Relaxed surfaces of Ag4Bi2O5 (Pnna)

Miller indices refer to the conventional cell with roughly a = 14.3 Å, b = 5.7 Å, c = 8.8 Å. A slab's termination, or an adsorbate's site, needn't be the most stable one. Unless it was free, the lattice is the bulk crystal's, which may come from another functional.

A (101) slab with CO added as an adsorbate (Ag64Bi32CO81), relaxed in r2SCAN with the first 88 atoms held:
178
Lattice="11.6758 0 0 0 16.7403 0 0 0 28.9564" pbc="T T F"
Bi 0.171 4.88 6.129
Bi 6.009 4.88 6.129
Bi 2.748 13.25 6.129
Bi 8.586 13.25 6.129
O 3.929 5.004 6.193
O 9.767 5.004 6.193
O 4.828 13.374 6.193
O 10.666 13.374 6.193
O 0.66 6.674 6.869
O 6.498 6.674 6.869
O 2.259 15.044 6.869
O 8.097 15.044 6.869
Ag 3.093 3.4 7.243
Ag 8.931 3.4 7.243
Ag 5.664 11.77 7.243
Ag 11.502 11.77 7.243
Ag 3.142 6.452 7.521
Ag 8.98 6.452 7.521
Ag 5.615 14.822 7.521
Ag 11.453 14.822 7.521
Bi 0.204 1.572 8.039
Bi 6.041 1.572 8.039
Bi 2.715 9.942 8.039
Bi 8.553 9.942 8.039
O 2.279 1.692 8.146
O 8.117 1.692 8.146
O 0.186 3.943 8.066
O 6.024 3.943 8.066
O 0.64 10.062 8.146
O 6.478 10.062 8.146
O 2.732 12.313 8.066
O 8.57 12.313 8.066
Ag 5.79 7.406 8.717
Ag 11.627 7.406 8.717
Ag 2.967 15.776 8.717
Ag 8.805 15.776 8.717
O 2.517 7.891 8.936
O 8.355 7.891 8.936
O 0.402 16.261 8.936
O 6.24 16.261 8.936
Ag 4.514 4.84 9.509
Ag 10.352 4.84 9.509
Ag 1.59 4.921 9.494
Ag 7.428 4.921 9.494
Ag 4.242 13.21 9.509
Ag 10.08 13.21 9.509
Ag 1.329 13.291 9.494
Ag 7.166 13.291 9.494
O 5.567 1.827 10.059
O 11.405 1.827 10.059
Ag 2.933 2.35 10.058
Ag 8.771 2.35 10.058
O 3.189 10.197 10.059
O 9.027 10.197 10.059
Ag 5.824 10.72 10.058
Ag 11.662 10.72 10.058
O 5.115 8.042 10.702
O 10.953 8.042 10.702
O 3.641 16.412 10.702
O 9.479 16.412 10.702
O 3.047 5.75 10.936
O 8.885 5.75 10.936
O 5.709 14.12 10.936
O 11.547 14.12 10.936
Bi 3.041 8.081 10.965
Bi 8.879 8.081 10.965
Bi 5.716 16.451 10.965
Bi 11.554 16.451 10.965
Ag 0.157 3.301 11.515
Ag 5.995 3.301 11.515
Ag 2.762 11.672 11.515
Ag 8.6 11.672 11.515
Ag 0.099 6.38 11.674
Ag 5.937 6.38 11.674
Ag 2.82 14.75 11.674
Ag 8.657 14.75 11.674
O 3.399 2.993 11.996
O 9.237 2.993 11.996
O 5.358 11.364 11.996
O 11.196 11.364 11.996
O 0.849 4.829 12.863
O 6.687 4.829 12.863
O 2.07 13.199 12.863
O 7.908 13.199 12.863
Bi 2.945 4.765 13.018
Bi 8.783 4.765 13.018
Bi 5.812 13.136 13.018
Bi 11.649 13.136 13.018
Bi 2.884 1.262 13.433
Bi 8.734 1.262 13.436
Bi 0.028 9.632 13.439
Bi 5.865 9.633 13.448
O 4.98 1.186 13.584
O 10.829 1.202 13.596
O 3.771 9.568 13.609
O 9.609 9.564 13.602
O 2.439 3.034 14.46
O 8.279 3.033 14.459
O 0.483 11.404 14.459
O 6.321 11.407 14.461
Ag 3.027 8.016 14.802
Ag 8.86 8.015 14.794
Ag 5.734 16.38 14.775
Ag 11.575 16.388 14.785
Ag 5.679 2.722 14.919
Ag 11.517 2.73 14.945
Ag 8.911 11.093 14.946
Ag 3.086 11.095 14.957
O 2.779 0.274 15.514
O 8.63 0.278 15.518
Bi 0.132 6.32 15.501
Bi 5.963 6.323 15.505
O 0.14 8.649 15.525
O 5.973 8.66 15.539
Bi 2.792 14.686 15.488
Bi 8.634 14.687 15.485
O 2.205 6.357 15.778
O 8.038 6.36 15.776
O 0.719 14.725 15.756
O 6.561 14.727 15.753
Ag 2.902 3.68 16.4
Ag 8.738 3.681 16.397
O 0.269 4.203 16.405
O 6.099 4.2 16.373
Ag 5.853 12.047 16.4
Ag 0.017 12.054 16.394
O 2.645 12.572 16.403
O 8.486 12.576 16.395
Ag 4.24 1.102 16.946
Ag 1.319 1.19 16.95
Ag 7.159 1.181 16.935
Ag 10.083 1.111 16.962
Ag 4.522 9.469 16.995
Ag 10.355 9.484 16.957
Ag 1.602 9.56 16.954
Ag 7.432 9.55 16.975
O 5.445 6.508 17.534
O 11.27 6.51 17.527
O 3.321 14.882 17.516
O 9.161 14.883 17.514
Ag 0.047 15.365 17.741
Ag 5.885 15.358 17.739
Ag 2.878 6.995 17.764
Ag 8.712 6.999 17.757
O 3.567 4.337 18.313
O 9.392 4.339 18.311
O 5.197 12.715 18.307
O 11.038 12.724 18.303
O 5.647 2.064 18.368
O 11.484 2.089 18.393
Bi 5.647 4.438 18.403
Bi 11.467 4.455 18.423
O 3.106 10.461 18.399
O 8.954 10.462 18.383
Bi 3.123 12.837 18.42
Bi 8.962 12.836 18.413
Ag 0.221 7.951 18.937
Ag 2.696 16.32 18.933
Ag 8.531 16.319 18.931
Ag 6.078 7.908 19.018
Ag 2.746 2.632 19.215
Ag 8.577 2.631 19.214
Ag 0.17 11.017 19.211
Ag 6.02 11.02 19.223
O 3.56 7.745 19.617
O 9.411 7.737 19.606
O 5.172 16.085 19.59
O 11.011 16.099 19.587
O 1.908 1.026 20.26
O 7.74 1.024 20.258
Bi 5.659 1.145 20.315
Bi 11.504 1.15 20.33
O 0.991 9.408 20.264
O 6.875 9.442 20.282
Bi 3.068 9.545 20.343
Bi 8.954 9.548 20.33
C 5.867 6.624 21.164
O 5.646 7.035 22.194

A (101) slab with CO added as an adsorbate (Ag64Bi32CO81), relaxed in r2SCAN with the first 88 atoms held:
178
Lattice="11.6758 0 0 0 16.7403 0 0 0 28.9564" pbc="T T F"
Bi 0.171 4.88 6.129
Bi 6.009 4.88 6.129
Bi 2.748 13.25 6.129
Bi 8.586 13.25 6.129
O 3.929 5.004 6.193
O 9.767 5.004 6.193
O 4.828 13.374 6.193
O 10.666 13.374 6.193
O 0.66 6.674 6.869
O 6.498 6.674 6.869
O 2.259 15.044 6.869
O 8.097 15.044 6.869
Ag 3.093 3.4 7.243
Ag 8.931 3.4 7.243
Ag 5.664 11.77 7.243
Ag 11.502 11.77 7.243
Ag 3.142 6.452 7.521
Ag 8.98 6.452 7.521
Ag 5.615 14.822 7.521
Ag 11.453 14.822 7.521
Bi 0.204 1.572 8.039
Bi 6.041 1.572 8.039
Bi 2.715 9.942 8.039
Bi 8.553 9.942 8.039
O 2.279 1.692 8.146
O 8.117 1.692 8.146
O 0.186 3.943 8.066
O 6.024 3.943 8.066
O 0.64 10.062 8.146
O 6.478 10.062 8.146
O 2.732 12.313 8.066
O 8.57 12.313 8.066
Ag 5.79 7.406 8.717
Ag 11.627 7.406 8.717
Ag 2.967 15.776 8.717
Ag 8.805 15.776 8.717
O 2.517 7.891 8.936
O 8.355 7.891 8.936
O 0.402 16.261 8.936
O 6.24 16.261 8.936
Ag 4.514 4.84 9.509
Ag 10.352 4.84 9.509
Ag 1.59 4.921 9.494
Ag 7.428 4.921 9.494
Ag 4.242 13.21 9.509
Ag 10.08 13.21 9.509
Ag 1.329 13.291 9.494
Ag 7.166 13.291 9.494
O 5.567 1.827 10.059
O 11.405 1.827 10.059
Ag 2.933 2.35 10.058
Ag 8.771 2.35 10.058
O 3.189 10.197 10.059
O 9.027 10.197 10.059
Ag 5.824 10.72 10.058
Ag 11.662 10.72 10.058
O 5.115 8.042 10.702
O 10.953 8.042 10.702
O 3.641 16.412 10.702
O 9.479 16.412 10.702
O 3.047 5.75 10.936
O 8.885 5.75 10.936
O 5.709 14.12 10.936
O 11.547 14.12 10.936
Bi 3.041 8.081 10.965
Bi 8.879 8.081 10.965
Bi 5.716 16.451 10.965
Bi 11.554 16.451 10.965
Ag 0.157 3.301 11.515
Ag 5.995 3.301 11.515
Ag 2.762 11.672 11.515
Ag 8.6 11.672 11.515
Ag 0.099 6.38 11.674
Ag 5.937 6.38 11.674
Ag 2.82 14.75 11.674
Ag 8.657 14.75 11.674
O 3.399 2.993 11.996
O 9.237 2.993 11.996
O 5.358 11.364 11.996
O 11.196 11.364 11.996
O 0.849 4.829 12.863
O 6.687 4.829 12.863
O 2.07 13.199 12.863
O 7.908 13.199 12.863
Bi 2.945 4.765 13.018
Bi 8.783 4.765 13.018
Bi 5.812 13.136 13.018
Bi 11.649 13.136 13.018
Bi 2.892 1.256 13.421
Bi 8.725 1.258 13.424
Bi 5.854 9.628 13.437
Bi 0.039 9.645 13.465
O 4.987 1.192 13.579
O 10.817 1.156 13.602
O 9.618 9.543 13.588
O 3.76 9.585 13.61
O 2.441 3.028 14.451
O 8.281 3.03 14.459
O 0.436 11.43 14.491
O 6.326 11.397 14.455
Ag 3.017 8.023 14.793
Ag 8.867 8.001 14.785
Ag 5.735 16.369 14.758
Ag 11.534 16.359 14.842
Ag 5.674 2.734 14.915
Ag 11.529 2.726 14.908
Ag 8.908 11.072 14.925
Ag 3.076 11.104 14.966
O 2.808 0.263 15.496
O 8.594 0.263 15.503
Bi 0.126 6.312 15.502
Bi 5.964 6.31 15.496
O 5.965 8.639 15.522
O 0.141 8.669 15.539
Bi 2.711 14.672 15.519
Bi 8.648 14.667 15.476
O 6.569 14.694 15.706
O 8.039 6.345 15.762
O 2.203 6.357 15.762
O 0.66 14.747 15.909
Ag 2.915 3.687 16.386
Ag 8.743 3.687 16.398
O 0.266 4.217 16.369
O 6.114 4.187 16.393
Ag 5.851 12.026 16.388
O 2.615 12.556 16.432
O 8.517 12.561 16.378
Ag 0.021 12.104 16.457
Ag 4.263 1.111 16.944
Ag 10.057 1.128 16.908
Ag 1.371 1.188 16.874
Ag 7.147 1.212 16.902
Ag 7.439 9.535 16.945
Ag 4.512 9.464 16.977
Ag 10.359 9.491 16.962
Ag 1.602 9.572 16.968
O 5.447 6.494 17.526
O 11.274 6.495 17.529
O 3.369 14.864 17.512
O 9.158 14.86 17.525
Ag 2.879 6.991 17.746
Ag 8.724 6.981 17.744
Ag 5.88 15.333 17.678
Ag 11.629 15.491 18.013
O 11.548 2.103 18.246
O 3.575 4.326 18.303
O 9.419 4.298 18.32
O 5.221 12.683 18.299
O 5.686 2.063 18.387
Bi 5.647 4.439 18.417
Bi 11.494 4.418 18.413
O 8.949 10.443 18.387
O 3.114 10.457 18.411
O 11.005 12.739 18.402
Bi 3.149 12.826 18.439
Bi 8.914 12.791 18.416
Ag 0.23 7.934 18.934
Ag 6.071 7.931 18.942
Ag 2.764 16.328 18.919
Ag 8.46 16.295 18.868
Ag 2.743 2.616 19.191
Ag 8.643 2.584 19.239
Ag 0.166 10.994 19.228
Ag 6.02 10.976 19.217
O 3.593 7.727 19.59
O 9.425 7.717 19.593
O 5.273 16.031 19.568
Bi 11.518 0.759 19.965
O 7.782 0.963 20.249
O 1.928 1.032 20.258
Bi 5.699 1.097 20.311
O 1.01 9.383 20.261
O 6.858 9.378 20.271
Bi 3.089 9.512 20.343
Bi 8.936 9.507 20.335
O 0.957 13.663 21.173
C 11.48 13.796 21.194
O 10.327 13.934 21.263
